Relaxed structures from a DFT study of Al(C2H5)3 adsorbed on Al/Co-terminated CoAl(110)

They can include metastable forms and reference structures, such as a clean host or a free molecule. Learned potentials proposed many of the starting structures, and made any amorphous part.

A slab (Al33C6Co32H15), relaxed in rev-vdW-DF2 with the first 32 atoms held:
86
Lattice="9.8332 0 0 -3.2777 9.2708 0 0 0 25" pbc="T T F"
Al 0 0 6
Co 2.458 0 6
Al 4.917 0 6
Co 7.375 0 6
Co -0.819 2.318 6
Al 1.639 2.318 6
Co 4.097 2.318 6
Al 6.555 2.318 6
Al -1.639 4.635 6
Co 0.819 4.635 6
Al 3.278 4.635 6
Co 5.736 4.635 6
Co -2.458 6.953 6
Al 0 6.953 6
Co 2.458 6.953 6
Al 4.917 6.953 6
Co 0.819 1.159 8.007
Al 3.278 1.159 8.007
Co 5.736 1.159 8.007
Al 8.194 1.159 8.007
Al 0 3.477 8.007
Co 2.458 3.477 8.007
Al 4.917 3.477 8.007
Co 7.375 3.477 8.007
Co -0.819 5.794 8.007
Al 1.639 5.794 8.007
Co 4.097 5.794 8.007
Al 6.555 5.794 8.007
Al -1.639 8.112 8.007
Co 0.819 8.112 8.007
Al 3.278 8.112 8.007
Co 5.736 8.112 8.007
Al 4.917 0.002 10.045
Co 7.37 0.002 9.994
Al 9.826 0.003 10.016
Al 1.641 2.317 10.002
Co 4.105 2.316 9.991
Al 6.554 2.315 10.005
Co 9.009 2.323 9.992
Co 0.812 4.643 9.992
Al 3.286 4.633 10.009
Co 5.746 4.633 9.996
Co -2.45 6.94 9.998
Co 2.438 6.964 10.002
Al 4.913 6.954 10.004
Co -0.807 9.26 10.006
Al -1.63 4.649 10.061
Al -0.008 6.946 10.054
Co 0.83 1.177 11.931
Co 2.456 3.468 11.921
Co 4.101 5.809 11.923
Co 5.714 8.099 11.934
Co 5.763 1.198 11.95
Co 7.365 3.447 11.977
Co 0.801 8.099 12.029
Al 3.288 1.184 12.089
Al 8.209 1.159 12.141
Al -0.009 3.486 12.073
Al 4.919 3.501 12.148
Al 1.682 5.746 12.073
Al 6.554 5.783 12.115
Al -1.711 8.14 12.063
Al 3.284 8.12 12.104
Co -0.762 5.887 12.161
H 1.052 8.172 13.789
C -0.17 6.257 14.105
Al 7.679 3.979 14.25
H 0.242 1.594 14.544
H 0.583 5.529 14.457
C 0.29 7.663 14.489
H -0.546 8.363 14.628
H -1.077 6.055 14.709
H 5.983 5.979 14.791
H 4.542 3.896 14.918
H 1.107 3.077 14.961
C 0.337 2.375 15.325
C 6.358 5.078 15.31
H 0.89 7.668 15.419
C -0.99 3.072 15.609
C 5.164 4.225 15.77
H 8.133 2.349 16.062
H 0.75 1.876 16.219
H 6.91 5.447 16.195
H 5.485 3.315 16.303
H -0.846 3.85 16.382
H 4.493 4.78 16.448

A slab (Al33C6Co32H15), relaxed in rev-vdW-DF2 with the first 32 atoms held:
86
Lattice="9.8332 0 0 -3.2777 9.2708 0 0 0 25" pbc="T T F"
Al 0 0 6
Co 2.458 0 6
Al 4.917 0 6
Co 7.375 0 6
Co -0.819 2.318 6
Al 1.639 2.318 6
Co 4.097 2.318 6
Al 6.555 2.318 6
Al -1.639 4.635 6
Co 0.819 4.635 6
Al 3.278 4.635 6
Co 5.736 4.635 6
Co -2.458 6.953 6
Al 0 6.953 6
Co 2.458 6.953 6
Al 4.917 6.953 6
Co 0.819 1.159 8.007
Al 3.278 1.159 8.007
Co 5.736 1.159 8.007
Al 8.194 1.159 8.007
Al 0 3.477 8.007
Co 2.458 3.477 8.007
Al 4.917 3.477 8.007
Co 7.375 3.477 8.007
Co -0.819 5.794 8.007
Al 1.639 5.794 8.007
Co 4.097 5.794 8.007
Al 6.555 5.794 8.007
Al -1.639 8.112 8.007
Co 0.819 8.112 8.007
Al 3.278 8.112 8.007
Co 5.736 8.112 8.007
Al 0.001 0.002 10.002
Co 2.453 0.002 9.996
Al 4.913 0.004 10.006
Co -0.816 2.311 9.992
Al 1.637 2.316 10.044
Co 4.08 2.334 10.004
Al 6.561 2.312 10.011
Al -1.636 4.633 10
Co 0.835 4.626 10.004
Co 5.729 4.641 9.995
Co 2.473 6.95 10
Al -0.007 6.957 10.014
Co 7.367 6.956 9.991
Co 4.099 9.264 9.994
Al 3.283 4.646 10.053
Al 4.906 6.94 10.059
Co 0.788 1.117 11.946
Co 5.72 1.155 11.924
Co 7.385 3.487 11.924
Co -0.833 5.775 11.924
Co 0.817 8.134 11.934
Co 2.462 3.5 12.026
Co 5.75 8.132 11.965
Al 3.269 1.149 12.102
Al -0.021 3.461 12.094
Al 4.979 3.46 12.077
Al 6.556 5.802 12.086
Al 1.585 5.851 12.067
Al 3.28 8.12 12.111
Al 8.168 1.15 12.153
Co 4.031 5.715 12.155
Al -1.64 8.089 12.154
H 2.44 3.226 13.777
C 3.939 4.941 14.075
Al 5.288 7.536 14.208
H 4.857 4.408 14.39
C 2.728 4.098 14.475
H 1.822 4.7 14.636
H 3.905 5.831 14.739
H 7.069 5.725 14.836
H 2.892 8.535 14.816
H 7.766 1.221 15.038
C 6.676 6.629 15.341
C 3.861 8.405 15.331
H 2.914 3.516 15.398
H -2.293 7.324 15.36
C 7.627 0.493 15.857
H 3.661 7.727 16.182
H 8.594 0.413 16.381
H 6.911 0.949 16.562
H 5.406 5.567 16.782
C 6.24 6.287 16.771
H 5.899 7.179 17.319
H 7.06 5.839 17.358

A slab (Al33C6Co32H15), relaxed in rev-vdW-DF2 with the first 32 atoms held:
86
Lattice="9.8332 0 0 -3.2777 9.2708 0 0 0 25" pbc="T T F"
Al 0 0 6
Co 2.458 0 6
Al 4.917 0 6
Co 7.375 0 6
Co -0.819 2.318 6
Al 1.639 2.318 6
Co 4.097 2.318 6
Al 6.555 2.318 6
Al -1.639 4.635 6
Co 0.819 4.635 6
Al 3.278 4.635 6
Co 5.736 4.635 6
Co -2.458 6.953 6
Al 0 6.953 6
Co 2.458 6.953 6
Al 4.917 6.953 6
Co 0.819 1.159 8.007
Al 3.278 1.159 8.007
Co 5.736 1.159 8.007
Al 8.194 1.159 8.007
Al 0 3.477 8.007
Co 2.458 3.477 8.007
Al 4.917 3.477 8.007
Co 7.375 3.477 8.007
Co -0.819 5.794 8.007
Al 1.639 5.794 8.007
Co 4.097 5.794 8.007
Al 6.555 5.794 8.007
Al -1.639 8.112 8.007
Co 0.819 8.112 8.007
Al 3.278 8.112 8.007
Co 5.736 8.112 8.007
Al 0.001 0.002 10.001
Co 2.454 0.002 9.996
Al 4.913 0.004 10.006
Co -0.815 2.311 9.992
Al 1.637 2.316 10.044
Co 4.081 2.334 10.004
Al 6.561 2.312 10.011
Al -1.636 4.633 10
Co 0.836 4.626 10.004
Co 5.729 4.641 9.995
Co 2.473 6.95 9.999
Al -0.006 6.958 10.015
Co 7.367 6.955 9.991
Co 4.099 9.264 9.994
Al 3.283 4.646 10.053
Al 4.907 6.94 10.059
Co 0.788 1.117 11.947
Co 5.721 1.154 11.925
Co 7.385 3.487 11.924
Co -0.833 5.775 11.924
Co 0.819 8.135 11.934
Co 2.464 3.5 12.027
Co 5.752 8.133 11.964
Al 3.269 1.15 12.103
Al -0.02 3.46 12.094
Al 4.979 3.459 12.077
Al 6.555 5.803 12.087
Al 1.585 5.852 12.066
Al 3.282 8.12 12.111
Al 8.169 1.151 12.152
Co 4.031 5.716 12.155
Al -1.639 8.089 12.154
H 2.454 3.236 13.784
C 3.928 4.969 14.084
Al 5.324 7.558 14.215
H 4.851 4.451 14.406
C 2.726 4.113 14.48
H 1.812 4.704 14.634
H 3.876 5.869 14.733
H 7.08 5.712 14.825
H 2.965 8.625 14.837
H 7.912 1.254 15.057
C 6.702 6.618 15.335
H 2.914 3.537 15.407
H -2.257 7.299 15.354
C 3.93 8.46 15.351
C 7.746 0.531 15.875
H 3.71 7.789 16.201
H 8.71 0.415 16.399
H 7.048 1.012 16.581
H 5.421 5.569 16.776
C 6.267 6.275 16.766
H 7.082 5.81 17.346
H 5.944 7.17 17.32

A slab (Al33C6Co32H15), relaxed in rev-vdW-DF2 with the first 32 atoms held:
86
Lattice="9.8332 0 0 -3.2777 9.2708 0 0 0 25" pbc="T T F"
Al 0 0 6
Co 2.458 0 6
Al 4.917 0 6
Co 7.375 0 6
Co -0.819 2.318 6
Al 1.639 2.318 6
Co 4.097 2.318 6
Al 6.555 2.318 6
Al -1.639 4.635 6
Co 0.819 4.635 6
Al 3.278 4.635 6
Co 5.736 4.635 6
Co -2.458 6.953 6
Al 0 6.953 6
Co 2.458 6.953 6
Al 4.917 6.953 6
Co 0.819 1.159 8.007
Al 3.278 1.159 8.007
Co 5.736 1.159 8.007
Al 8.194 1.159 8.007
Al 0 3.477 8.007
Co 2.458 3.477 8.007
Al 4.917 3.477 8.007
Co 7.375 3.477 8.007
Co -0.819 5.794 8.007
Al 1.639 5.794 8.007
Co 4.097 5.794 8.007
Al 6.555 5.794 8.007
Al -1.639 8.112 8.007
Co 0.819 8.112 8.007
Al 3.278 8.112 8.007
Co 5.736 8.112 8.007
Co 2.458 -0.001 9.997
Co 7.367 0.006 9.99
Al 1.645 2.318 10.011
Co 4.106 2.316 9.993
Co 9.003 2.329 10.007
Co 0.813 4.636 9.993
Al 3.273 4.635 10.009
Co 5.754 4.626 10.008
Co 7.374 6.947 9.994
Al 0.001 6.957 10.008
Co 2.455 6.954 9.995
Al 4.911 6.955 10.007
Al -3.275 9.267 10.007
Al 1.634 9.267 10.023
Al 6.564 2.329 10.06
Al 8.188 4.623 10.057
Co 5.717 1.145 11.945
Co 0.82 1.16 11.924
Co 2.461 3.476 11.934
Co 4.09 5.793 11.924
Co 0.802 8.095 11.949
Co 5.725 8.113 11.921
Co -0.819 5.807 11.954
Al 8.213 1.137 12.074
Al 3.265 1.153 12.141
Al 0.025 3.483 12.102
Al 4.892 3.495 12.085
Al 6.541 5.806 12.095
Al -1.649 8.109 12.149
Al 3.266 8.1 12.131
Co 7.375 3.431 12.229
Al 1.634 5.788 12.151
C 7.119 2.868 14.248
Al -1.519 5.012 14.176
H 6.095 2.45 14.268
H 7.86 0.828 14.583
H 6.081 6.444 14.609
H -0.728 2.061 14.836
H 6.955 3.727 14.947
H 0.736 3.862 14.949
C 8.032 1.853 14.957
H 1.188 6.385 15.007
C 7.02 6.229 15.156
H -2.279 7.2 15.175
C 0.012 4.565 15.397
C 0.741 5.837 15.855
H 7.818 1.827 16.041
H -0.413 4.044 16.275
H 0.058 6.542 16.357
H 6.07 4.871 16.6
H 1.559 5.614 16.559
C 6.685 5.787 16.588
H 6.115 6.557 17.134
H 7.592 5.575 17.177

A slab (Al33C6Co32H15), relaxed in rev-vdW-DF2 with the first 32 atoms held:
86
Lattice="9.8332 0 0 -3.2777 9.2708 0 0 0 25" pbc="T T F"
Al 0 0 6
Co 2.458 0 6
Al 4.917 0 6
Co 7.375 0 6
Co -0.819 2.318 6
Al 1.639 2.318 6
Co 4.097 2.318 6
Al 6.555 2.318 6
Al -1.639 4.635 6
Co 0.819 4.635 6
Al 3.278 4.635 6
Co 5.736 4.635 6
Co -2.458 6.953 6
Al 0 6.953 6
Co 2.458 6.953 6
Al 4.917 6.953 6
Co 0.819 1.159 8.007
Al 3.278 1.159 8.007
Co 5.736 1.159 8.007
Al 8.194 1.159 8.007
Al 0 3.477 8.007
Co 2.458 3.477 8.007
Al 4.917 3.477 8.007
Co 7.375 3.477 8.007
Co -0.819 5.794 8.007
Al 1.639 5.794 8.007
Co 4.097 5.794 8.007
Al 6.555 5.794 8.007
Al -1.639 8.112 8.007
Co 0.819 8.112 8.007
Al 3.278 8.112 8.007
Co 5.736 8.112 8.007
Al 0.001 0.006 10.006
Co 2.449 0.007 9.999
Al 4.911 0.007 9.998
Co -0.812 2.313 10
Co 4.09 2.335 10.004
Al 6.564 2.311 10.01
Al -1.637 4.633 9.998
Co 0.831 4.625 10.001
Al 3.281 4.645 10.034
Co 5.728 4.633 10.005
Al -0.013 6.96 10.012
Co 2.466 6.954 10.003
Co 7.362 6.957 9.992
Co 4.101 9.263 9.989
Al 1.643 2.326 10.056
Al 4.905 6.938 10.056
Co 5.708 1.151 11.911
Co 7.386 3.494 11.922
Co -0.852 5.779 11.921
Co 0.808 8.155 11.931
Co 0.788 1.128 11.961
Co 2.481 3.576 12.046
Co 5.741 8.136 11.969
Al 3.256 1.177 12.104
Al 8.16 1.154 12.147
Al 0 3.472 12.126
Al 4.965 3.454 12.109
Co 4.031 5.758 12.097
Al 6.549 5.805 12.098
Al 1.546 5.869 12.055
Al 3.273 8.131 12.109
Al -1.648 8.092 12.151
C 3.686 4.275 13.713
H 2.615 3.901 13.869
H 3.582 5.369 13.977
Al 5.324 7.594 14.225
H 4.572 2.523 14.732
C 4.542 3.62 14.827
H 5.584 3.975 14.812
H 7.308 1.206 14.91
H 7.229 5.862 14.861
H 2.838 8.243 14.881
H -1.535 8.157 15.12
C 6.69 6.677 15.379
C 3.833 8.335 15.356
C 7.334 0.525 15.78
H 4.118 3.862 15.816
C -2.123 7.688 15.929
H 6.14 6.204 16.214
H 8.309 0.672 16.274
H 3.797 7.684 16.251
H 6.558 0.878 16.48
H -2.609 8.505 16.485
H -1.397 7.215 16.612
